Relaxed point defects in Cd4SeS3 (Pmn21)

Each is one defect in a periodic cell, named by the atoms that it adds and removes. Nearby atoms may have rearranged, and its site needn't be the most stable one. Unless it was free, the lattice is the bulk crystal's, which may come from another functional.

P in place of one S atom (Cd24PS17Se6, charge +1), relaxed in r2SCAN:
48
Lattice="0 7.2862 -6.8428 8.4139 0 -6.8428 -8.4139 -7.2862 -6.8428" pbc="T T T"
Cd -0.095 -1.218 -17.301
Cd 2.231 2.618 -17.268
Se 0.103 1.265 -16.464
S -2.125 -2.415 -16.347
Cd 1.436 -2.633 -14.173
Cd -0.489 -6.264 -13.885
Cd 4.246 1.689 -13.937
Cd -2.243 -2.366 -13.809
Cd 0.16 1.11 -13.828
Cd -4.03 1.441 -13.797
Cd 6.334 4.762 -13.77
S -2.204 -4.776 -12.925
S -0.162 -1.23 -12.912
Se -4.321 -1.055 -12.91
S -1.812 2.362 -12.932
S 2.146 2.375 -12.86
Cd -6.133 -4.797 -10.404
Cd -2.108 -4.792 -10.359
Cd 0.004 -1.3 -10.357
Cd -2.084 2.456 -10.423
Cd -4.187 -1.165 -10.256
Cd 2.201 2.426 -10.304
Cd 6.267 2.477 -10.339
Cd 4.198 6.12 -10.265
Cd 4.151 -1.295 -10.176
S -6.376 -2.372 -9.716
S -4.142 -6.037 -9.502
S -2.13 -2.41 -9.48
Se 0.029 1.193 -9.485
S 4.257 1.168 -9.52
S -4.166 1.261 -9.511
S -2.114 4.821 -9.458
S 2.117 4.845 -9.52
S 2.033 -2.388 -9.307
Cd 4.134 1.258 -6.967
Cd 2.058 4.837 -6.987
Cd -2.037 -2.566 -6.942
Cd 0.043 1.136 -6.863
Cd 1.959 -2.468 -6.786
Se 4.192 -1.23 -6.066
S 2.082 2.451 -6.097
S -0.035 6.049 -6.145
P -5.557 -4.1 -5.952
S -0.1 -1.237 -6.001
S -2.045 2.375 -6.036
Se -4.457 -2.002 -5.938
Cd -0.019 -1.307 -3.463
Se 0.07 1.252 -2.698

P in place of one S atom (Cd24PS17Se6, charge +3), relaxed in r2SCAN:
48
Lattice="0 7.2862 -6.8428 8.4139 0 -6.8428 -8.4139 -7.2862 -6.8428" pbc="T T T"
Cd -0.033 -1.315 -17.242
Cd 2.163 2.377 -16.561
S -2.151 -2.425 -16.426
Se -0.086 1.205 -16.432
Cd 1.684 -2.413 -13.968
Cd -3.801 1.015 -13.996
Cd -0.608 -6.465 -13.854
Cd -2.291 -2.498 -13.92
Cd -0.064 1.197 -13.781
Cd 4.201 1.164 -13.772
Cd 6.405 4.541 -13.682
S -0.287 -1.204 -13.071
Cd 2.126 4.75 -13.147
S 2.085 2.279 -12.979
S -2.187 -4.824 -12.93
Se -4.385 -1.231 -12.917
S -2.084 2.427 -12.928
P 3.212 -3.118 -12.136
Cd -0.092 -1.247 -10.574
Cd -6.291 -4.807 -10.357
Cd -2.212 -4.756 -10.41
Cd -2.161 2.421 -10.394
Cd 2.099 2.356 -10.387
Cd 4.212 6.098 -10.388
S 2.238 -2.453 -10.312
Cd -4.202 -1.241 -10.282
Cd 6.249 2.454 -10.338
Cd 4.511 -1.061 -9.841
S 2.126 4.808 -9.659
S -4.232 -6.054 -9.575
S -6.337 -2.414 -9.548
S -2.087 -2.411 -9.53
Se -0.029 1.131 -9.508
S -4.152 1.151 -9.449
S 4.176 1.33 -9.391
S -2.003 4.723 -9.371
Cd 1.977 4.761 -7.131
Cd -1.916 -2.539 -7.045
Cd 0.015 1.109 -6.872
Cd 4.059 1.365 -6.853
Se 4.309 -1.219 -6.223
S 0.031 -1.291 -6.063
S -0.024 5.923 -6.08
S -2.123 2.196 -6.011
S 1.977 2.461 -6.041
Se -3.901 -1.276 -5.767
Cd -0.024 -1.307 -3.506
Se -0.008 1.19 -2.637

P in place of one S atom (Cd24PS17Se6, charge +2, atomic moments summing to 0.6 μB), relaxed in r2SCAN:
48
Lattice="0 7.2862 -6.8428 8.4139 0 -6.8428 -8.4139 -7.2862 -6.8428" pbc="T T T"
Cd -0.076 -1.249 -17.299
Cd 2.157 2.619 -17.172
S -2.119 -2.408 -16.359
Se 0.063 1.235 -16.442
Cd 1.651 -2.383 -14.158
Cd 4.236 1.767 -13.969
Cd -0.557 -6.324 -13.89
Cd -4.035 1.386 -13.911
Cd -2.227 -2.374 -13.834
Cd 0.14 1.077 -13.806
Cd 6.351 4.745 -13.773
S -2.207 -4.768 -12.936
S -0.116 -1.293 -12.888
Se -4.319 -1.061 -12.943
S -1.869 2.31 -12.947
S 2.121 2.362 -12.873
Cd -6.175 -4.828 -10.429
Cd -2.117 -4.798 -10.39
Cd -2.094 2.468 -10.425
Cd -0.006 -1.272 -10.324
Cd -4.176 -1.141 -10.308
Cd 2.182 2.446 -10.318
Cd 6.265 2.487 -10.349
Cd 4.203 6.096 -10.3
Cd 4.127 -1.239 -9.984
S -6.329 -2.391 -9.701
S -4.16 -6.044 -9.565
S -2.145 -2.412 -9.519
Se 0.013 1.215 -9.497
S 4.24 1.221 -9.502
S -4.194 1.281 -9.545
S -2.126 4.829 -9.471
S 2.108 4.86 -9.548
S 2.003 -2.38 -9.275
Cd -1.948 -2.634 -7.028
Cd 2.054 4.827 -7.023
Cd 0.024 1.13 -6.876
Cd 4.113 1.287 -6.947
Cd 1.955 -2.462 -6.738
Se 4.204 -1.224 -6.1
S 2.048 2.458 -6.104
S -0.023 6.024 -6.135
S -0.126 -1.241 -6.004
S -2.057 2.366 -6.043
P -5.429 -4.105 -5.841
Se -4.369 -2.109 -5.803
Cd -0.027 -1.288 -3.466
Se 0.048 1.256 -2.684

P in place of one S atom (Cd24PS17Se6, atomic moments summing to 0.6 μB), relaxed in r2SCAN:
48
Lattice="0 7.2862 -6.8428 8.4139 0 -6.8428 -8.4139 -7.2862 -6.8428" pbc="T T T"
Cd 2.179 2.485 -17.255
Cd -0.024 -1.253 -17.239
S -2.119 -2.413 -16.351
Se 0.007 1.223 -16.32
Cd 2.084 -2.49 -13.898
Cd -2.085 -2.452 -13.804
Cd 4.207 1.28 -13.78
Cd -4.194 1.419 -13.836
Cd 6.338 4.818 -13.81
Cd -0.013 -6.034 -13.679
Cd 0.032 1.128 -13.685
Se -4.234 -1.121 -12.953
S -2.164 -4.84 -12.947
S 0.024 -1.322 -12.925
S -2.039 2.412 -12.928
S 2.1 2.405 -12.908
Cd -6.27 -4.828 -10.393
Cd -2.13 -4.813 -10.399
Cd 0.019 -1.302 -10.364
Cd -2.16 2.461 -10.38
Cd 2.149 2.479 -10.363
Cd 6.254 2.482 -10.382
Cd -4.189 -1.151 -10.295
Cd 4.193 -1.18 -10.259
Cd 4.198 6.116 -10.262
S -6.309 -2.406 -9.58
S -4.196 -6.019 -9.539
S -2.117 -2.42 -9.518
S 2.109 -2.427 -9.466
Se -0.006 1.204 -9.505
S -4.203 1.251 -9.469
S 4.2 1.252 -9.509
S -2.125 4.855 -9.513
S 2.097 4.872 -9.502
Cd -2.049 -2.48 -6.966
Cd 4.158 1.283 -6.961
Cd 2.025 4.855 -6.952
Cd 2.036 -2.486 -6.928
Cd -0.014 1.177 -6.85
P -6.335 -4.887 -6.06
Se -4.214 -1.239 -6.077
S -0.012 -1.249 -6.075
Se 4.189 -1.212 -6.073
S -2.104 2.427 -6.087
S 2.068 2.454 -6.1
S -0.04 6.072 -6.102
Cd -0.016 -1.279 -3.525
Se -0.022 1.218 -2.669

P in place of one S atom (Cd48PS35Se12, charge -1), relaxed in r2SCAN:
96
Lattice="8.4139 7.2862 -6.8428 -8.4139 7.2862 -6.8428 0 14.5725 6.8428" pbc="T T T"
Cd 0.002 13.311 -10.39
Cd 0.028 20.552 -10.402
S -2.103 12.147 -9.513
S 2.116 12.157 -9.522
Se 0.017 15.788 -9.48
Se 0.007 23.057 -9.509
Cd 4.204 8.574 -6.961
Cd -6.383 12.013 -6.961
Cd -2.075 12.097 -6.955
Cd 2.051 12.107 -6.972
Cd 6.381 12.088 -6.957
Cd -4.199 15.863 -6.961
Cd -2.048 19.391 -6.977
Cd 2.052 19.389 -6.956
Cd 0.004 8.464 -6.852
Cd -4.272 8.625 -6.946
Cd 4.208 15.855 -6.948
Cd 0.004 23.038 -6.855
Cd -0.008 15.744 -6.846
P -6.319 9.708 -6.102
S -2.072 9.704 -6.105
S 2.097 9.716 -6.095
S 6.298 9.7 -6.102
S -0.003 13.315 -6.08
Se -4.219 13.381 -6.102
Se 4.21 13.354 -6.081
S -2.094 17.015 -6.083
S 2.094 16.998 -6.077
S -0.003 20.613 -6.08
S -2.098 24.272 -6.1
S 2.096 24.289 -6.099
S -0.021 27.871 -6.093
Cd -2.174 9.745 -3.564
Cd 6.291 9.741 -3.559
Cd -6.235 9.768 -3.639
Cd 2.161 24.341 -3.55
Cd 0.001 6 -3.54
Cd 2.161 9.749 -3.545
Cd -0.002 13.277 -3.537
Cd -4.221 13.383 -3.456
Cd -6.255 17.039 -3.543
Cd -2.152 17.035 -3.54
Cd 2.161 17.04 -3.539
Cd 6.269 17.034 -3.539
Cd 0.004 20.573 -3.533
Cd -2.15 24.332 -3.547
Cd -4.198 6.127 -3.446
Cd 4.214 6.109 -3.428
Cd 4.22 13.385 -3.431
Cd -4.203 20.68 -3.428
Cd 4.216 20.682 -3.423
S -2.11 4.859 -2.669
S 2.114 4.883 -2.699
Se -0.003 8.506 -2.67
S 4.219 8.544 -2.67
S -2.118 12.142 -2.681
S 2.116 12.144 -2.674
S 6.319 12.141 -2.68
S -4.205 15.815 -2.666
Se 0.006 15.776 -2.657
S 4.212 15.816 -2.66
S -6.299 19.426 -2.669
S -2.104 19.424 -2.676
S 2.116 19.431 -2.666
S 6.307 19.423 -2.676
S -4.181 23.096 -2.692
Se 0.013 23.072 -2.67
S 4.205 23.112 -2.671
S -4.2 8.534 -2.632
S -6.296 12.151 -2.636
Cd -2.059 12.104 -0.135
Cd 2.053 12.098 -0.127
Cd -4.211 15.86 -0.119
Cd 4.199 15.855 -0.108
Cd -6.356 19.413 -0.108
Cd -2.054 19.377 -0.123
Cd 2.053 19.379 -0.113
Cd 6.361 19.377 -0.125
Cd 0.071 1.207 0.026
Cd -0.009 8.474 -0.013
Cd 0.007 15.744 0.003
S -0.007 6.068 0.745
S 2.095 9.717 0.75
S 0 13.311 0.747
S -2.093 16.985 0.742
Se -4.185 20.641 0.747
S 0.001 20.604 0.746
Se 4.208 20.644 0.75
S -2.1 9.728 0.759
Se -4.205 13.366 0.767
Se 4.207 13.353 0.753
S 2.096 16.993 0.766
Cd 0.007 13.289 3.303
Cd -2.143 17.042 3.296
Cd 2.158 17.039 3.338
Se -0.012 15.771 4.166

One interstitial H atom (Cd24HS18Se6, charge +1), loosely relaxed in r2SCAN:
49
Lattice="0 7.2862 -6.8428 8.4139 0 -6.8428 -8.4139 -7.2862 -6.8428" pbc="T T T"
Cd -0.036 -1.268 -17.266
Cd 2.157 2.5 -17.007
S -2.115 -2.408 -16.373
Se -0.02 1.198 -16.293
Cd 2.05 -1.882 -14.009
Cd -2.058 -2.507 -13.851
Cd -4.024 1.236 -13.892
Cd -0.195 -6.176 -13.791
Cd 4.249 1.281 -13.751
Cd 6.341 4.79 -13.803
Cd -0.031 1.207 -13.631
Se -4.192 -1.236 -12.961
S -2.14 -4.859 -12.924
S -0.05 -1.257 -12.888
S 2.109 2.401 -12.936
S -2.095 2.467 -12.881
H -6.258 0.74 -12.355
Cd -6.251 -4.814 -10.378
Cd -2.124 -4.797 -10.388
Cd 2.163 2.493 -10.39
Cd 6.247 2.49 -10.394
Cd -4.149 -1.157 -10.321
Cd 0.015 -1.25 -10.325
Cd -2.156 2.493 -10.326
Cd 4.204 6.116 -10.291
Cd 4.215 -1.143 -10.191
S -6.296 -2.383 -9.582
S -4.193 -6.015 -9.544
S -2.1 -2.415 -9.519
S 2.111 -2.387 -9.476
S -4.19 1.235 -9.46
Se 0.01 1.245 -9.495
S 4.203 1.285 -9.492
S -2.11 4.886 -9.5
S 2.113 4.882 -9.524
Cd -2.021 -2.464 -6.991
Cd 2.045 4.804 -6.994
Cd 2.051 -2.475 -6.916
Cd 4.158 1.288 -6.949
Cd 0.015 1.172 -6.845
S -0.001 -1.249 -6.078
Se 4.208 -1.209 -6.09
S -2.075 2.418 -6.083
S 2.082 2.443 -6.07
S -0.014 6.013 -6.111
Se -4.169 -1.239 -6.022
S -6.315 -5.281 -5.916
Cd 0.003 -1.286 -3.535
Se -0.003 1.235 -2.701

One interstitial H atom (Cd48HS36Se12, charge -1), relaxed in r2SCAN:
97
Lattice="8.4139 7.2862 -6.8428 -8.4139 7.2862 -6.8428 0 14.5725 6.8428" pbc="T T T"
Cd 0.015 13.307 -10.417
Cd 0.02 20.609 -10.274
S -2.079 12.165 -9.514
S 2.108 12.163 -9.509
Se 0.017 15.778 -9.469
Se 0.018 23.121 -9.439
Cd -4.151 8.563 -6.956
Cd 4.176 8.569 -6.959
Cd 0.014 8.483 -6.875
Cd -2.106 12.145 -6.948
Cd 2.13 12.149 -6.945
Cd 4.258 15.744 -6.913
Cd -4.226 15.759 -6.92
Cd -2.053 19.361 -6.929
Cd 2.082 19.355 -6.922
Cd 0.015 15.738 -6.821
Cd 0.012 23.042 -6.789
Se -4.386 13.238 -6.167
Se 4.407 13.226 -6.176
S -2.06 9.73 -6.095
S 2.088 9.734 -6.098
S 0.013 13.302 -6.094
S -2.108 16.959 -6.086
S 2.142 16.952 -6.088
S 0.014 20.592 -6.074
S -2.088 24.313 -6.088
S 2.114 24.31 -6.084
S 0.012 27.98 -6.117
S -6.222 9.631 -5.993
S 6.246 9.633 -5.996
Cd 0.016 5.979 -3.569
Cd -4.239 6.137 -3.465
Cd 4.267 6.144 -3.47
Cd -2.129 9.742 -3.543
Cd 2.166 9.748 -3.547
Cd -6.23 9.751 -3.472
Cd 6.268 9.758 -3.478
Cd 0.019 13.275 -3.546
Cd -4.225 13.364 -3.53
Cd 4.262 13.367 -3.545
Cd -6.243 17.04 -3.549
Cd -2.15 17.026 -3.54
Cd 2.187 17.024 -3.543
Cd 6.28 17.038 -3.548
Cd 0.016 20.561 -3.526
Cd 2.181 24.35 -3.533
Cd -2.154 24.351 -3.538
Cd -4.198 20.695 -3.409
Cd 4.226 20.694 -3.409
S -2.143 4.898 -2.778
S 2.174 4.901 -2.775
Se 0.02 8.484 -2.661
S -2.114 12.154 -2.706
S 2.154 12.159 -2.712
S -4.2 15.786 -2.688
Se 0.019 15.777 -2.674
S 4.236 15.784 -2.692
S -6.288 19.431 -2.676
S -2.101 19.421 -2.677
S 2.132 19.419 -2.68
S 6.317 19.43 -2.679
S -4.204 23.127 -2.666
Se 0.014 23.073 -2.69
S 4.233 23.125 -2.667
S -4.169 8.531 -2.625
S 4.206 8.54 -2.634
S -6.284 12.145 -2.617
S 6.317 12.15 -2.624
H 0.024 3.697 -0.842
Cd -1.644 4.626 -0.256
Cd 1.676 4.63 -0.25
Cd -2.077 12.133 -0.159
Cd 2.104 12.136 -0.166
Cd -4.214 15.866 -0.138
Cd 4.236 15.872 -0.143
Cd -6.388 19.419 -0.126
Cd -2.033 19.372 -0.123
Cd 2.059 19.375 -0.126
Cd 6.409 19.423 -0.129
Cd 0.013 1.344 -0.035
Cd 0.015 8.578 0.002
Cd 0.012 15.74 -0.016
S 0.014 13.305 0.71
S -2.087 16.98 0.731
S 2.11 16.984 0.729
Se -4.194 20.629 0.723
S 0.013 20.621 0.715
Se 4.217 20.635 0.719
S -2.117 9.766 0.751
S 2.144 9.769 0.751
Se -4.206 13.386 0.777
Se 4.233 13.39 0.774
S 0.012 6.253 0.915
Cd 0.015 13.258 3.262
Cd -2.115 17.063 3.293
Cd 2.144 17.068 3.292
Se 0.015 15.744 4.14

One interstitial H atom (Cd48HS36Se12, atomic moments summing to 0.6 μB), relaxed in r2SCAN:
97
Lattice="8.4139 7.2862 -6.8428 -8.4139 7.2862 -6.8428 0 14.5725 6.8428" pbc="T T T"
Cd 0.006 13.266 -10.377
Cd 0.004 20.567 -10.308
S -2.103 12.13 -9.509
S 2.117 12.13 -9.509
Se 0.006 15.757 -9.493
Se 0.006 23.075 -9.484
Cd -4.19 8.567 -6.955
Cd 4.202 8.568 -6.957
Cd -6.457 12.066 -6.983
Cd -2.064 12.105 -6.958
Cd 2.073 12.104 -6.957
Cd 0.006 8.469 -6.861
Cd -4.214 15.828 -6.947
Cd 4.223 15.829 -6.946
Cd -2.055 19.367 -6.945
Cd 2.063 19.366 -6.945
Cd 0.004 15.739 -6.837
Cd 0.004 23.026 -6.827
S -6.295 9.691 -6.06
S -2.085 9.712 -6.092
S 2.097 9.711 -6.092
S 6.307 9.694 -6.063
Se -4.268 13.318 -6.111
S 0.005 13.308 -6.09
Se 4.276 13.318 -6.11
S -2.098 16.978 -6.089
S 2.107 16.978 -6.089
S 0.004 20.592 -6.084
S -2.093 24.283 -6.09
S 2.101 24.282 -6.09
S 0.006 27.898 -6.085
Cd 0.008 5.982 -3.555
Cd -6.255 9.737 -3.512
Cd -2.149 9.743 -3.541
Cd 2.16 9.743 -3.542
Cd 6.265 9.738 -3.515
Cd 0.004 13.267 -3.54
Cd -4.214 13.37 -3.452
Cd 4.222 13.371 -3.452
Cd -6.255 17.029 -3.544
Cd -2.156 17.018 -3.541
Cd 2.164 17.019 -3.541
Cd 6.266 17.03 -3.544
Cd 0.004 20.549 -3.536
Cd -2.154 24.316 -3.541
Cd 2.165 24.316 -3.542
Cd -4.218 6.104 -3.434
Cd 4.229 6.104 -3.435
Cd -4.203 20.669 -3.42
Cd 4.211 20.67 -3.42
S -2.114 4.859 -2.693
S 2.131 4.857 -2.695
S -4.192 8.521 -2.655
Se 0.007 8.479 -2.669
S 4.207 8.521 -2.656
S -6.292 12.126 -2.651
S -2.111 12.135 -2.679
S 2.123 12.135 -2.68
S 6.304 12.126 -2.652
S -4.207 15.795 -2.672
Se 0.005 15.764 -2.669
S 4.221 15.797 -2.673
S -6.296 19.418 -2.672
S -2.107 19.41 -2.675
S 2.119 19.411 -2.675
S 6.309 19.419 -2.672
S -4.204 23.097 -2.661
Se 0.007 23.052 -2.674
S 4.221 23.098 -2.662
H 0.016 3.882 -0.804
Cd -1.949 4.785 -0.139
Cd -2.062 12.116 -0.133
Cd 2.069 12.115 -0.134
Cd -4.208 15.854 -0.125
Cd 4.217 15.854 -0.126
Cd -6.361 19.383 -0.123
Cd -2.047 19.38 -0.126
Cd 2.057 19.38 -0.126
Cd 6.371 19.385 -0.123
Cd 0.006 1.188 0.007
Cd 0.005 8.524 -0.014
Cd 0.004 15.746 -0.013
S 0.005 13.319 0.744
S -2.092 16.991 0.746
S 2.102 16.992 0.746
S 0.006 20.609 0.742
S 0.005 6.123 0.829
S -2.104 9.731 0.751
S 2.114 9.731 0.751
Se -4.209 13.365 0.765
Se 4.216 13.366 0.765
Se -4.203 20.641 0.753
Se 4.211 20.641 0.753
Cd 0.005 13.267 3.293
Cd -2.14 17.032 3.297
Cd 2.155 17.031 3.296
Se 0.008 15.762 4.183

One interstitial Na atom (Cd48NaS36Se12, charge +1), relaxed in r2SCAN:
97
Lattice="8.4139 7.2862 -6.8428 -8.4139 7.2862 -6.8428 0 14.5725 6.8428" pbc="T T T"
Cd 0 13.263 -10.355
Cd -0.046 20.522 -10.376
S -2.115 12.149 -9.474
S 2.111 12.104 -9.522
Se -0.002 15.759 -9.48
Se -0.025 23.051 -9.454
Cd 4.197 8.577 -6.965
Cd 2.051 12.087 -6.976
Cd -4.235 8.537 -6.907
Cd 0.007 8.468 -6.858
Cd -6.366 12.083 -6.948
Cd -2.07 12.07 -6.932
Cd 6.382 12.077 -6.929
Cd 4.256 15.776 -6.946
Cd -4.206 15.86 -6.945
Cd -2.018 19.383 -6.934
Cd -0.058 15.678 -6.831
Cd 2.063 19.113 -6.836
Cd -0.213 23.139 -6.732
S -2.108 9.677 -6.084
S 2.093 9.709 -6.087
S 6.326 9.681 -6.085
S -0.008 13.27 -6.065
Se 4.212 13.304 -6.057
Se -4.217 13.36 -6.079
S 0.072 20.629 -6.129
S 2.098 24.18 -6.134
S 0.015 27.857 -6.058
S -6.321 9.711 -6.037
S 2.1 16.798 -5.996
S -2.1 16.991 -6.048
S -2.214 24.37 -6
Cd 0.002 20.547 -3.557
Cd 2.149 24.297 -3.566
Cd 0.006 5.973 -3.52
Cd -6.263 9.733 -3.501
Cd -2.147 9.692 -3.538
Cd 2.152 9.721 -3.539
Cd 6.248 9.705 -3.541
Cd 0.011 13.233 -3.52
Cd -4.137 13.323 -3.452
Cd -2.168 17.011 -3.503
Cd 6.216 17.033 -3.522
Cd -6.27 17.055 -3.54
Cd -4.209 6.078 -3.406
Cd 4.197 6.08 -3.408
Cd 4.203 13.345 -3.405
Cd 2.133 16.971 -3.438
Cd -4.208 20.661 -3.386
Cd 4.198 20.66 -3.433
Cd -2.183 24.327 -3.438
S -2.1 19.406 -2.658
S 2.107 19.399 -2.679
S 6.288 19.414 -2.653
Se -0.002 23.042 -2.675
S 4.202 23.085 -2.675
S 2.11 4.831 -2.644
S -2.104 4.863 -2.627
S -4.212 8.507 -2.645
Se 0.007 8.464 -2.638
S 4.2 8.504 -2.645
S -6.297 12.146 -2.588
S -2.09 12.079 -2.643
S 2.114 12.109 -2.64
S 6.295 12.091 -2.641
Se -0.039 15.723 -2.615
S -4.231 15.77 -2.584
S 4.215 15.769 -2.621
S -6.305 19.413 -2.631
S -4.226 23.077 -2.611
Na -6.295 14.541 -1.209
Cd -2.077 12.093 -0.092
Cd 2.053 12.093 -0.089
Cd 4.174 15.83 -0.076
Cd -6.365 19.325 -0.087
Cd -2.03 19.449 -0.115
Cd 2.05 19.385 -0.123
Cd 6.337 19.451 -0.107
Cd 0.021 1.146 0.043
Cd -0.003 8.456 0.014
Cd 0.032 15.717 0.036
Cd -3.992 15.963 0.017
Se -4.253 13.374 0.737
S 0.013 6.033 0.784
S -2.098 9.7 0.784
S 2.094 9.694 0.779
S -0.015 13.3 0.792
Se 4.226 13.339 0.796
S 2.093 17.007 0.78
S -1.973 17.082 0.849
Se -4.224 20.608 0.786
S 0.022 20.627 0.774
Se 4.18 20.666 0.779
Cd -0.005 13.264 3.344
Cd 2.151 17.019 3.329
Cd -2.132 17.038 3.407
Se 0.014 15.749 4.233

One interstitial Ag atom (AgCd24S18Se6, charge +1), relaxed in r2SCAN:
49
Lattice="0 7.2862 -6.8428 8.4139 0 -6.8428 -8.4139 -7.2862 -6.8428" pbc="T T T"
Cd 0 -1.289 -17.262
Cd 2.183 2.478 -17.261
S -2.107 -2.421 -16.393
Se 0.015 1.221 -16.413
Cd 2.022 -2.556 -13.901
Cd -2.103 -2.522 -13.863
Cd 4.266 1.316 -13.882
Cd -0.07 1.197 -13.799
Cd -4.227 1.269 -13.847
Cd 6.378 4.799 -13.828
Cd 0.001 -6.132 -13.725
S -2.085 -4.88 -12.958
Se -4.195 -1.217 -12.957
S -2.123 2.41 -12.958
S 2.102 2.425 -12.97
S -0.017 -1.273 -12.947
Ag 1.989 0.052 -11.768
Cd -6.252 -4.825 -10.448
Cd -2.16 -4.836 -10.42
Cd -2.104 2.44 -10.418
Cd 6.287 2.48 -10.43
Cd 2.22 2.624 -10.351
Cd -0.114 -1.4 -10.327
Cd -4.24 -1.162 -10.319
Cd 4.242 6.137 -10.314
Cd 4.282 -1.208 -10.222
S -6.313 -2.434 -9.57
Se 0.075 1.181 -9.584
S -4.182 1.258 -9.559
S -4.212 -6.024 -9.542
S -2.204 -2.459 -9.49
S 2.104 -2.419 -9.535
S 4.223 1.26 -9.546
S -2.068 4.824 -9.535
S 2.117 4.956 -9.517
Cd -2.039 -2.501 -6.958
Cd 2.04 -2.415 -6.988
Cd 4.223 1.276 -6.984
Cd 2.057 4.819 -6.968
Cd 0.032 1.172 -6.908
S -6.321 -4.887 -6.111
Se -4.25 -1.213 -6.098
S -0.021 -1.245 -6.109
Se 4.218 -1.231 -6.123
S -2.06 2.406 -6.133
S 2.112 2.416 -6.147
S 0 6.024 -6.115
Cd -0.005 -1.241 -3.558
Se 0.007 1.238 -2.686

One interstitial Ag atom (AgCd24S18Se6, charge -1), relaxed in r2SCAN:
49
Lattice="0 7.2862 -6.8428 8.4139 0 -6.8428 -8.4139 -7.2862 -6.8428" pbc="T T T"
Cd 2.232 2.527 -17.369
Cd 0.022 -1.305 -17.217
Se 0.099 1.212 -16.457
S -2.103 -2.426 -16.336
Cd 4.234 1.491 -13.877
Cd -0.205 -6.216 -13.808
Cd -2.034 -2.485 -13.783
Cd 2.102 -2.548 -13.79
Cd 0.21 1.065 -13.814
Cd -4.193 1.301 -13.756
Cd 6.356 4.857 -13.783
S -1.864 2.29 -13.075
S -2.187 -4.881 -12.936
S 0.052 -1.316 -12.93
Se -4.191 -1.228 -12.917
S 2.119 2.489 -12.907
Cd -2.178 2.499 -10.465
Cd -2.115 -4.856 -10.375
Cd -6.247 -4.841 -10.374
Cd -0.011 -1.256 -10.378
Cd 2.154 2.455 -10.372
Cd 6.204 2.477 -10.389
Cd 4.196 -1.248 -10.348
Cd -4.205 -1.204 -10.246
Cd 4.227 6.116 -10.247
S -4.192 -6.038 -9.491
S -6.303 -2.457 -9.511
S -2.102 -2.454 -9.538
S 2.052 -2.386 -9.455
S -4.203 1.209 -9.522
Se -0.038 1.248 -9.517
S 4.188 1.199 -9.519
S -2.075 4.901 -9.455
S 2.13 4.858 -9.507
Cd -2.058 -2.519 -6.981
Cd 4.143 1.265 -6.976
Cd 2.073 4.813 -6.961
Cd 2 -2.425 -6.937
Cd -0.027 1.189 -6.864
S -6.532 -5.024 -6.267
Se -4.195 -0.998 -6.213
S -0.054 -1.225 -6.077
Se 4.186 -1.212 -6.052
S 2.07 2.421 -6.088
S -2.058 2.491 -6.073
S 0.014 5.989 -6.07
Ag -4.161 -3.612 -5.245
Cd 0.013 -1.31 -3.539
Se -0.041 1.206 -2.763

One interstitial Ag atom (AgCd24S18Se6, atomic moments summing to 0.6 μB), relaxed in r2SCAN:
49
Lattice="0 7.2862 -6.8428 8.4139 0 -6.8428 -8.4139 -7.2862 -6.8428" pbc="T T T"
Cd 2.144 2.478 -17.253
Cd 0.008 -1.308 -17.24
S -2.106 -2.424 -16.358
Se 0.016 1.196 -16.399
Cd 2.03 -2.485 -13.858
Cd 4.21 1.439 -13.858
Cd -0.102 -6.174 -13.759
Cd -2.05 -2.494 -13.816
Cd 0.104 1.111 -13.756
Cd -4.2 1.204 -13.847
Cd 6.368 4.828 -13.8
S -2.012 2.363 -13.013
S -2.13 -4.88 -12.949
Se -4.203 -1.254 -12.92
S 0.007 -1.287 -12.935
S 2.09 2.46 -12.925
Cd -6.254 -4.833 -10.4
Cd -2.142 -4.831 -10.402
Cd 0.004 -1.277 -10.389
Cd -2.113 2.469 -10.386
Cd 2.165 2.473 -10.383
Cd 6.242 2.477 -10.392
Cd -4.2 -1.184 -10.26
Cd 4.211 -1.184 -10.293
Cd 4.221 6.098 -10.286
S -4.201 -6.045 -9.539
S -6.301 -2.442 -9.545
S -2.104 -2.439 -9.548
S 2.085 -2.405 -9.491
S -4.204 1.238 -9.53
Se 0.011 1.214 -9.507
S 4.204 1.238 -9.518
S -2.084 4.884 -9.491
S 2.126 4.863 -9.518
Cd -2.016 -2.464 -7.018
Cd 2.028 -2.442 -6.956
Cd 4.178 1.269 -6.97
Cd 2.057 4.797 -6.978
Cd -0.01 1.179 -6.852
S -6.395 -4.937 -6.181
Se -4.21 -1.096 -6.173
S -0.02 -1.239 -6.073
Se 4.205 -1.222 -6.089
S -2.076 2.449 -6.087
S 2.087 2.414 -6.102
S 0.015 6.008 -6.09
Ag -4.187 -3.638 -5.199
Cd 0.018 -1.291 -3.529
Se -0.014 1.217 -2.712

One interstitial F atom (Cd24FS18Se6, atomic moments summing to 0.7 μB), relaxed in r2SCAN:
49
Lattice="0 7.2862 -6.8428 8.4139 0 -6.8428 -8.4139 -7.2862 -6.8428" pbc="T T T"
Cd 2.154 2.418 -17.198
Cd 0.096 -1.417 -16.934
S -2.159 -2.471 -16.371
Se 0.03 1.158 -16.261
F 0.271 -1.942 -14.444
Cd 2.315 -2.665 -14.108
Cd -1.828 -2.447 -13.818
Cd -4.176 1.328 -13.76
Cd 4.164 1.344 -13.815
Cd 0.003 -6.15 -13.651
Cd 6.41 4.857 -13.742
Cd -0.105 1.196 -13.624
Se -4.194 -1.23 -13.058
S -2.039 -4.817 -12.878
Se 4.018 -1.116 -12.859
S 2.038 2.422 -12.911
S -2.185 2.639 -12.92
S -1.209 -0.534 -12.165
Cd -6.194 -4.901 -10.448
Cd -3.949 -1.125 -10.413
Cd 6.288 2.445 -10.389
Cd -2.139 2.477 -10.4
Cd 2.194 2.475 -10.366
Cd -2.115 -4.865 -10.319
Cd 4.208 6.089 -10.263
Cd 4.218 -1.185 -10.204
Cd 0.009 -1.363 -10.129
S -6.032 -2.477 -9.775
S -4.181 -6.076 -9.478
S 2.133 -2.467 -9.466
S -4.178 1.245 -9.509
Se 0.031 1.249 -9.465
S 4.233 1.247 -9.489
S -2.102 4.867 -9.457
S 2.089 4.865 -9.512
S -2.118 -2.516 -9.349
Cd 1.971 4.795 -6.969
Cd 2.029 -2.461 -6.904
Cd 4.288 1.316 -6.943
Cd -2.179 -2.276 -6.838
Cd -0.006 1.209 -6.813
S -6.325 -4.867 -6.063
S -0.012 -1.205 -6.052
Se 4.209 -1.197 -6.083
S -2.115 2.433 -6.095
S 2.129 2.401 -6.14
S 0.032 6.036 -5.931
Cd -0.015 -1.261 -3.504
Se 0.038 1.233 -2.627
